Relaxed structures: Zr4NbC3N2

In Zr4NbC3N2, every Nb atom was replaced by V or Ta. Each began in the structure of Zr4NbC3N2, and the atoms and the lattice relaxed within its symmetry.

Zr4NbC3N2 (R-3m), relaxed in SG4 (VASP):
{"group": "R-3m", "cell": {"a": 3.238, "c": 39.575}, "sites": [["C", "3b", 0, 0, 0.5], ["C", "6c", 0, 0, 0.3015], ["N", "6c", 0, 0, 0.0989], ["Nb", "3a", 0, 0, 0], ["Zr", "6c", 0, 0, 0.2], ["Zr", "6c", 0, 0, 0.398]]}

Zr4VC3N2 (R-3m), relaxed in SG4 (VASP):
{"group": "R-3m", "cell": {"a": 3.206, "c": 38.88}, "sites": [["C", "3b", 0, 0, 0.5], ["C", "6c", 0, 0, 0.3046], ["N", "6c", 0, 0, 0.0973], ["V", "3a", 0, 0, 0], ["Zr", "6c", 0, 0, 0.2008], ["Zr", "6c", 0, 0, 0.3952]]}

Zr4TaC3N2 (R-3m), relaxed in PBEsol (VASP):
{"group": "R-3m", "cell": {"a": 3.239, "c": 39.615}, "sites": [["C", "3b", 0, 0, 0.5], ["C", "6c", 0, 0, 0.3017], ["N", "6c", 0, 0, 0.0988], ["Ta", "3a", 0, 0, 0], ["Zr", "6c", 0, 0, 0.2], ["Zr", "6c", 0, 0, 0.398]]}

Zr4TaC3N2 (R-3m), relaxed in SG4 (VASP):
{"group": "R-3m", "cell": {"a": 3.236, "c": 39.577}, "sites": [["C", "3b", 0, 0, 0.5], ["C", "6c", 0, 0, 0.3017], ["N", "6c", 0, 0, 0.0988], ["Ta", "3a", 0, 0, 0], ["Zr", "6c", 0, 0, 0.2], ["Zr", "6c", 0, 0, 0.3981]]}
